Relaxed structures: Fm-3m CsF(100) on Pbam PbZrO3(001)

4 cells of CsF(100) on 1 of PbZrO3(001), with [001] along [100]; the film is strained by −0.8% and −1.2% in the plane and +0.7% along its normal. The learned potential PET-MAD placed the film on the substrate, for up to three pairs of terminations. DFT then relaxed up to 6 Å on each side of the interface, with the rest of the substrate held and the rest of the film rigid, and the same atoms of each slab alone.

The interface (28 Cs, 28 F, 72 O, 24 Pb and 24 Zr atoms), relaxed in r2SCAN+rVV10:
176
Lattice="5.8805 0 0 0 11.8044 0 0 0 57.6" pbc="T T F"
Pb 0.816 1.592 7.162
Pb 3.758 4.315 7.162
Pb 1.85 7.668 7.504
O 4.185 7.847 7.466
O 1.24 9.854 7.465
Pb 4.792 10.034 7.499
O 4.606 2.264 7.629
O 1.671 3.641 7.628
O 0.28 0.316 9.055
O 3.228 5.578 9.061
O 0.258 6.092 9.297
O 3.192 11.617 9.293
Zr 4.489 7.271 9.432
Zr 1.544 10.436 9.431
Zr 4.364 1.495 9.566
Zr 1.427 4.406 9.565
O 2.529 8.52 9.571
O 5.467 9.186 9.57
O 2.973 2.888 10.072
O 0.034 3.013 10.07
O 4.12 7.146 11.495
O 1.182 10.557 11.494
O 4.71 1.018 11.575
Pb 1.242 1.542 11.553
Pb 4.179 4.365 11.553
O 1.774 4.884 11.576
Pb 1.685 7.46 11.563
Pb 4.629 10.252 11.566
O 0.182 2.816 13.337
O 3.122 3.086 13.337
O 2.759 8.718 13.337
O 5.699 8.989 13.337
Zr 4.36 1.469 13.602
Zr 1.42 4.433 13.602
Zr 4.46 7.371 13.602
Zr 1.52 10.335 13.602
O 2.94 0 13.783
O 0 5.902 13.783
O 0 0 13.989
O 2.94 5.902 13.989
Pb 1.189 1.45 15.647
O 4.562 1.858 15.647
O 1.622 4.045 15.647
Pb 4.129 4.452 15.647
Pb 1.752 7.352 15.647
O 4.259 7.76 15.647
O 1.319 9.947 15.647
Pb 4.692 10.354 15.647
O 0 0 17.305
O 2.94 5.902 17.305
O 2.94 0 17.512
O 0 5.902 17.512
Zr 4.36 1.469 17.693
Zr 1.42 4.433 17.693
Zr 4.46 7.371 17.693
Zr 1.52 10.335 17.693
O 0.182 2.816 17.958
O 3.122 3.086 17.958
O 2.759 8.718 17.958
O 5.699 8.989 17.958
O 4.705 1.11 19.744
Pb 1.231 1.52 19.744
Pb 4.172 4.382 19.744
O 1.764 4.792 19.744
O 4.116 7.013 19.744
Pb 1.709 7.422 19.744
Pb 4.649 10.284 19.744
O 1.176 10.694 19.744
O 0.182 2.816 21.53
O 3.122 3.086 21.53
O 2.759 8.718 21.53
O 5.699 8.989 21.53
Zr 4.36 1.469 21.795
Zr 1.42 4.433 21.795
Zr 4.46 7.371 21.795
Zr 1.52 10.335 21.795
O 2.94 0 21.975
O 0 5.902 21.975
O 0 0 22.183
O 2.94 5.902 22.183
Pb 1.189 1.45 23.84
O 4.562 1.858 23.84
O 1.622 4.045 23.84
Pb 4.129 4.452 23.84
Pb 1.752 7.352 23.84
O 4.259 7.76 23.84
O 1.319 9.947 23.84
Pb 4.692 10.354 23.84
O 0 0 25.498
O 2.94 5.902 25.498
O 2.94 0.001 25.704
O 0 5.902 25.704
Zr 4.36 1.47 25.877
Zr 1.419 4.434 25.876
Zr 4.461 7.372 25.877
Zr 1.521 10.336 25.876
O 0.183 2.817 26.162
O 3.123 3.085 26.162
O 2.759 8.72 26.163
O 5.699 8.987 26.163
O 4.663 1.158 27.939
O 1.723 4.742 27.939
O 4.159 7.06 27.939
O 1.219 10.645 27.939
Pb 1.235 1.573 28.012
Pb 4.174 4.331 28.014
Pb 1.705 7.476 28.013
Pb 4.647 10.233 28.014
O 0.113 2.886 29.803
O 3.052 3.013 29.803
O 2.83 8.789 29.803
O 5.771 8.915 29.801
Zr 4.404 1.416 29.943
Zr 1.463 4.486 29.943
Zr 4.418 7.318 29.943
Zr 1.478 10.388 29.943
O 2.941 -0.001 30.128
O 0.001 5.902 30.128
O 2.942 5.9 30.228
O 0 11.803 30.228
F 4.405 1.583 32.137
F 1.464 4.318 32.137
F 4.419 7.486 32.136
F 1.478 10.22 32.137
Cs 1.47 1.449 32.344
Cs 4.409 4.452 32.345
Cs 1.474 7.352 32.344
Cs 4.413 10.353 32.345
Cs 4.429 1.477 35.326
Cs 1.481 4.403 35.324
Cs 4.427 7.379 35.329
Cs 1.483 10.304 35.326
F 1.488 1.447 35.409
F 4.419 4.434 35.41
F 1.488 7.349 35.41
F 4.424 10.335 35.41
Cs 1.487 1.464 38.344
F 4.427 1.464 38.344
F 1.487 4.415 38.344
Cs 4.427 4.415 38.344
Cs 1.487 7.367 38.344
F 4.427 7.367 38.344
F 1.487 10.318 38.344
Cs 4.427 10.318 38.344
F 1.487 1.464 41.34
Cs 4.427 1.464 41.34
Cs 1.487 4.415 41.34
F 4.427 4.415 41.34
F 1.487 7.367 41.34
Cs 4.427 7.367 41.34
Cs 1.487 10.318 41.34
F 4.427 10.318 41.34
Cs 1.487 1.464 44.336
F 4.427 1.464 44.336
F 1.487 4.415 44.336
Cs 4.427 4.415 44.336
Cs 1.487 7.367 44.336
F 4.427 7.367 44.336
F 1.487 10.318 44.336
Cs 4.427 10.318 44.336
Cs 4.435 1.472 47.34
Cs 1.494 4.423 47.34
Cs 4.435 7.374 47.34
Cs 1.494 10.325 47.34
F 1.486 1.471 47.413
F 4.426 4.422 47.413
F 1.486 7.373 47.413
F 4.426 10.324 47.413
F 4.423 1.464 50.253
F 1.483 4.415 50.253
F 4.423 7.366 50.253
F 1.483 10.318 50.253
Cs 1.486 1.465 50.371
Cs 4.426 4.416 50.371
Cs 1.486 7.367 50.371
Cs 4.426 10.318 50.371

The strained slab of Fm-3m CsF(100) alone (28 Cs and 28 F atoms), relaxed in r2SCAN+rVV10:
56
Lattice="5.8805 0 0 0 11.8044 0 0 0 32" pbc="T T F"
Cs 4.412 10.326 6.949
Cs 1.478 1.466 6.974
Cs 4.421 4.421 6.961
Cs 1.489 7.374 6.976
F 4.415 1.473 7.091
F 1.478 4.418 7.084
F 4.433 7.383 7.085
F 1.474 10.322 7.084
F 1.484 1.47 9.943
F 4.429 4.435 9.935
F 1.488 7.373 9.94
F 4.417 10.333 9.922
Cs 4.431 1.482 10.016
Cs 1.5 4.423 10.006
Cs 4.439 7.383 10.006
Cs 1.48 10.328 10.011
Cs 1.494 1.461 13.024
F 4.434 1.461 13.024
F 1.494 4.412 13.024
Cs 4.434 4.412 13.024
Cs 1.494 7.363 13.024
F 4.434 7.363 13.024
F 1.494 10.314 13.024
Cs 4.434 10.314 13.024
F 1.494 1.461 16.02
Cs 4.434 1.461 16.02
Cs 1.494 4.412 16.02
F 4.434 4.412 16.02
F 1.494 7.363 16.02
Cs 4.434 7.363 16.02
Cs 1.494 10.314 16.02
F 4.434 10.314 16.02
Cs 1.494 1.461 19.016
F 4.434 1.461 19.016
F 1.494 4.412 19.016
Cs 4.434 4.412 19.016
Cs 1.494 7.363 19.016
F 4.434 7.363 19.016
F 1.494 10.314 19.016
Cs 4.434 10.314 19.016
Cs 4.442 1.468 22.02
Cs 1.501 4.42 22.02
Cs 4.442 7.371 22.02
Cs 1.501 10.322 22.02
F 1.493 1.468 22.093
F 4.433 4.419 22.093
F 1.493 7.37 22.093
F 4.433 10.321 22.093
F 4.43 1.461 24.933
F 1.49 4.412 24.933
F 4.43 7.363 24.933
F 1.49 10.314 24.933
Cs 1.493 1.462 25.052
Cs 4.433 4.413 25.052
Cs 1.493 7.364 25.052
Cs 4.433 10.315 25.052

The interface (28 Cs, 28 F, 72 O, 24 Pb and 24 Zr atoms), relaxed in r2SCAN+rVV10:
176
Lattice="5.8805 0 0 0 11.8044 0 0 0 57.6" pbc="T T F"
Pb 1.123 1.361 7.269
Pb 4.069 4.543 7.277
Pb 1.805 7.257 7.284
Pb 4.75 10.448 7.283
O 4.814 0.945 7.407
O 1.878 4.953 7.408
O 3.997 6.843 7.41
O 1.06 10.867 7.409
O 0.334 2.697 9.089
O 3.272 3.201 9.088
O 2.614 8.608 9.089
O 5.556 9.095 9.084
Zr 4.384 1.483 9.374
Zr 1.443 4.419 9.374
O 5.875 5.896 9.442
Zr 4.435 7.383 9.373
Zr 1.496 10.324 9.374
O 2.944 11.802 9.445
O 2.935 5.903 9.912
O 5.878 11.8 9.914
Pb 1.174 1.439 11.449
O 4.551 1.85 11.437
O 1.608 4.05 11.437
Pb 4.113 4.468 11.449
O 4.275 7.749 11.436
O 1.337 9.956 11.437
Pb 1.763 7.347 11.451
Pb 4.701 10.369 11.451
O 0 0 13.101
O 2.94 5.902 13.101
O 2.94 0 13.308
O 0 5.902 13.308
Zr 4.36 1.469 13.488
Zr 1.42 4.433 13.488
Zr 4.46 7.371 13.488
Zr 1.52 10.335 13.488
O 0.182 2.816 13.753
O 3.122 3.086 13.753
O 2.759 8.718 13.753
O 5.699 8.989 13.753
O 4.705 1.11 15.539
Pb 1.231 1.52 15.539
Pb 4.172 4.382 15.539
O 1.764 4.792 15.539
O 4.116 7.013 15.539
Pb 1.709 7.422 15.539
Pb 4.649 10.284 15.539
O 1.176 10.694 15.539
O 0.182 2.816 17.325
O 3.122 3.086 17.325
O 2.759 8.718 17.325
O 5.699 8.989 17.325
Zr 4.36 1.469 17.591
Zr 1.42 4.433 17.591
Zr 4.46 7.371 17.591
Zr 1.52 10.335 17.591
O 2.94 0 17.771
O 0 5.902 17.771
O 0 0 17.978
O 2.94 5.902 17.978
Pb 1.189 1.45 19.636
O 4.562 1.858 19.636
O 1.622 4.045 19.636
Pb 4.129 4.452 19.636
Pb 1.752 7.352 19.636
O 4.259 7.76 19.636
O 1.319 9.947 19.636
Pb 4.692 10.354 19.636
O 0 0 21.294
O 2.94 5.902 21.294
O 2.94 0 21.501
O 0 5.902 21.501
Zr 4.36 1.469 21.681
Zr 1.42 4.433 21.681
Zr 4.46 7.371 21.681
Zr 1.52 10.335 21.681
O 0.182 2.816 21.946
O 3.122 3.086 21.946
O 2.759 8.718 21.946
O 5.699 8.989 21.946
O 4.705 1.11 23.732
Pb 1.231 1.52 23.732
Pb 4.172 4.382 23.732
O 1.764 4.792 23.732
O 4.116 7.013 23.732
Pb 1.709 7.422 23.732
Pb 4.649 10.284 23.732
O 1.176 10.694 23.732
O 0.179 2.817 25.517
O 3.119 3.083 25.515
O 2.752 8.709 25.527
O 5.694 8.993 25.522
Zr 4.361 1.471 25.774
Zr 1.421 4.433 25.774
Zr 4.463 7.369 25.773
Zr 1.521 10.34 25.774
O 0.006 5.906 25.936
O 2.952 11.794 25.936
O 2.945 5.896 26.206
O 0.002 11.802 26.206
O 4.508 1.795 27.832
O 1.567 4.103 27.832
O 4.309 7.698 27.832
O 1.371 9.999 27.832
Pb 1.183 1.426 27.919
Pb 4.126 4.49 27.913
Pb 1.757 7.327 27.884
Pb 4.693 10.397 27.887
O 2.934 5.903 29.594
O 5.875 11.798 29.593
O 2.933 0.004 29.829
Zr 4.343 1.525 29.838
Zr 1.403 4.381 29.837
O 5.867 5.891 29.833
Zr 4.471 7.432 29.838
Zr 1.53 10.275 29.837
O 0.075 2.862 30.043
O 3.011 3.033 30.048
O 2.877 8.779 30.055
O 5.82 8.921 30.059
F 4.438 1.386 32.034
F 1.496 4.515 32.033
F 4.377 7.284 32.037
F 1.441 10.423 32.035
Cs 1.48 1.498 32.241
Cs 4.42 4.405 32.24
Cs 1.455 7.399 32.238
Cs 4.398 10.307 32.238
Cs 4.404 1.463 35.223
Cs 1.463 4.441 35.223
Cs 4.398 7.365 35.222
Cs 1.458 10.341 35.221
F 1.461 1.495 35.306
F 4.401 4.41 35.306
F 1.456 7.397 35.305
F 4.396 10.313 35.303
Cs 1.456 1.476 38.24
F 4.396 1.476 38.24
F 1.456 4.428 38.24
Cs 4.396 4.428 38.24
Cs 1.456 7.379 38.24
F 4.396 7.379 38.24
F 1.456 10.33 38.24
Cs 4.396 10.33 38.24
F 1.456 1.476 41.236
Cs 4.396 1.476 41.236
Cs 1.456 4.428 41.236
F 4.396 4.428 41.236
F 1.456 7.379 41.236
Cs 4.396 7.379 41.236
Cs 1.456 10.33 41.236
F 4.396 10.33 41.236
Cs 1.456 1.476 44.232
F 4.396 1.476 44.232
F 1.456 4.428 44.232
Cs 4.396 4.428 44.232
Cs 1.456 7.379 44.232
F 4.396 7.379 44.232
F 1.456 10.33 44.232
Cs 4.396 10.33 44.232
Cs 4.404 1.484 47.236
Cs 1.463 4.435 47.236
Cs 4.404 7.386 47.236
Cs 1.463 10.337 47.236
F 1.455 1.483 47.309
F 4.395 4.434 47.309
F 1.455 7.386 47.309
F 4.395 10.337 47.309
F 4.392 1.476 50.149
F 1.452 4.428 50.149
F 4.392 7.379 50.149
F 1.452 10.33 50.149
Cs 1.455 1.477 50.267
Cs 4.395 4.428 50.267
Cs 1.455 7.379 50.267
Cs 4.395 10.33 50.267

The interface (28 Cs, 28 F, 72 O, 24 Pb and 24 Zr atoms), relaxed in r2SCAN+rVV10:
176
Lattice="5.8805 0 0 0 11.8044 0 0 0 57.6" pbc="T T F"
O 0.055 2.835 7.015
O 2.994 3.064 7.016
O 2.888 8.742 7.012
O 5.832 8.959 7.002
O 2.938 0.002 7.289
Zr 4.312 1.585 7.316
Zr 1.372 4.317 7.318
O 5.872 5.895 7.294
Zr 4.505 7.492 7.316
Zr 1.564 10.216 7.319
O 2.937 5.903 7.599
O 0.001 11.802 7.599
Pb 1.255 1.322 9.115
Pb 4.201 4.589 9.111
Pb 1.68 7.224 9.123
Pb 4.617 10.495 9.13
O 4.401 1.775 9.256
O 1.453 4.12 9.257
O 4.426 7.681 9.257
O 1.484 10.019 9.258
O 0.002 0 10.854
O 2.937 5.905 10.85
O 5.878 5.901 11.192
O 2.945 11.802 11.19
Zr 4.368 1.481 11.333
Zr 1.427 4.426 11.331
Zr 4.452 7.381 11.332
Zr 1.513 10.328 11.332
O 0.182 2.816 11.589
O 3.122 3.086 11.589
O 2.759 8.718 11.589
O 5.699 8.989 11.589
O 4.705 1.11 13.375
Pb 1.231 1.52 13.375
Pb 4.172 4.382 13.375
O 1.764 4.792 13.375
O 4.116 7.013 13.375
Pb 1.709 7.422 13.375
Pb 4.649 10.284 13.375
O 1.176 10.694 13.375
O 0.182 2.816 15.161
O 3.122 3.086 15.161
O 2.759 8.718 15.161
O 5.699 8.989 15.161
Zr 4.36 1.469 15.426
Zr 1.42 4.433 15.426
Zr 4.46 7.371 15.426
Zr 1.52 10.335 15.426
O 2.94 0 15.607
O 0 5.902 15.607
O 0 0 15.814
O 2.94 5.902 15.814
Pb 1.189 1.45 17.471
O 4.562 1.858 17.471
O 1.622 4.045 17.471
Pb 4.129 4.452 17.471
Pb 1.752 7.352 17.471
O 4.259 7.76 17.471
O 1.319 9.947 17.471
Pb 4.692 10.354 17.471
O 0 0 19.129
O 2.94 5.902 19.129
O 2.94 0 19.336
O 0 5.902 19.336
Zr 4.36 1.469 19.517
Zr 1.42 4.433 19.517
Zr 4.46 7.371 19.517
Zr 1.52 10.335 19.517
O 0.182 2.816 19.782
O 3.122 3.086 19.782
O 2.759 8.718 19.782
O 5.699 8.989 19.782
O 4.705 1.11 21.568
Pb 1.231 1.52 21.568
Pb 4.172 4.382 21.568
O 1.764 4.792 21.568
O 4.116 7.013 21.568
Pb 1.709 7.422 21.568
Pb 4.649 10.284 21.568
O 1.176 10.694 21.568
O 0.182 2.816 23.354
O 3.122 3.086 23.354
O 2.759 8.718 23.354
O 5.699 8.989 23.354
Zr 4.36 1.469 23.619
Zr 1.42 4.433 23.619
Zr 4.46 7.371 23.619
Zr 1.52 10.335 23.619
O 2.94 0 23.8
O 0 5.902 23.8
O 0 0 24.007
O 2.94 5.902 24.007
Pb 1.161 1.448 25.666
O 4.559 1.835 25.67
O 1.617 4.067 25.67
Pb 4.1 4.458 25.667
Pb 1.779 7.349 25.654
O 4.262 7.733 25.67
O 1.324 9.973 25.669
Pb 4.719 10.363 25.655
O 2.924 5.912 27.264
O 5.867 11.794 27.264
O 2.926 0.018 27.74
Zr 4.382 1.506 27.735
Zr 1.441 4.4 27.735
O 5.86 5.881 27.74
Zr 4.436 7.409 27.734
Zr 1.497 10.301 27.734
O 0.281 2.73 27.954
O 3.22 3.171 27.953
O 2.686 8.659 27.961
O 5.628 9.047 27.961
O 4.849 1.019 29.728
Pb 1.227 1.304 29.742
Pb 4.167 4.604 29.743
O 1.908 4.886 29.728
O 3.973 6.915 29.728
Pb 1.719 7.202 29.741
Pb 4.66 10.51 29.742
O 1.034 10.795 29.728
F 1.68 7.311 32.439
F 4.617 10.422 32.439
F 1.26 1.406 32.466
Cs 4.24 1.548 32.547
F 4.205 4.522 32.467
Cs 4.585 7.447 32.546
Cs 1.302 4.38 32.554
Cs 1.643 10.285 32.551
Cs 1.431 1.485 35.527
Cs 4.374 4.457 35.533
Cs 1.529 7.384 35.519
Cs 4.462 10.361 35.526
F 4.372 1.506 35.565
F 1.433 4.439 35.568
F 4.465 7.412 35.562
F 1.517 10.337 35.566
F 1.493 1.497 38.533
Cs 4.433 1.497 38.533
Cs 1.493 4.448 38.533
F 4.433 4.448 38.533
F 1.493 7.399 38.533
Cs 4.433 7.399 38.533
Cs 1.493 10.35 38.533
F 4.433 10.35 38.533
Cs 1.493 1.497 41.529
F 4.433 1.497 41.529
F 1.493 4.448 41.529
Cs 4.433 4.448 41.529
Cs 1.493 7.399 41.529
F 4.433 7.399 41.529
F 1.493 10.35 41.529
Cs 4.433 10.35 41.529
F 1.493 1.497 44.525
Cs 4.433 1.497 44.525
Cs 1.493 4.448 44.525
F 4.433 4.448 44.525
F 1.493 7.399 44.525
Cs 4.433 7.399 44.525
Cs 1.493 10.35 44.525
F 4.433 10.35 44.525
Cs 1.5 1.504 47.529
Cs 4.44 4.455 47.529
Cs 1.5 7.407 47.529
Cs 4.44 10.358 47.529
F 4.432 1.504 47.602
F 1.492 4.455 47.602
F 4.432 7.406 47.602
F 1.492 10.357 47.602
F 1.489 1.497 50.442
F 4.429 4.448 50.442
F 1.489 7.399 50.442
F 4.429 10.35 50.442
Cs 4.432 1.498 50.56
Cs 1.492 4.449 50.56
Cs 4.432 7.4 50.56
Cs 1.492 10.351 50.56
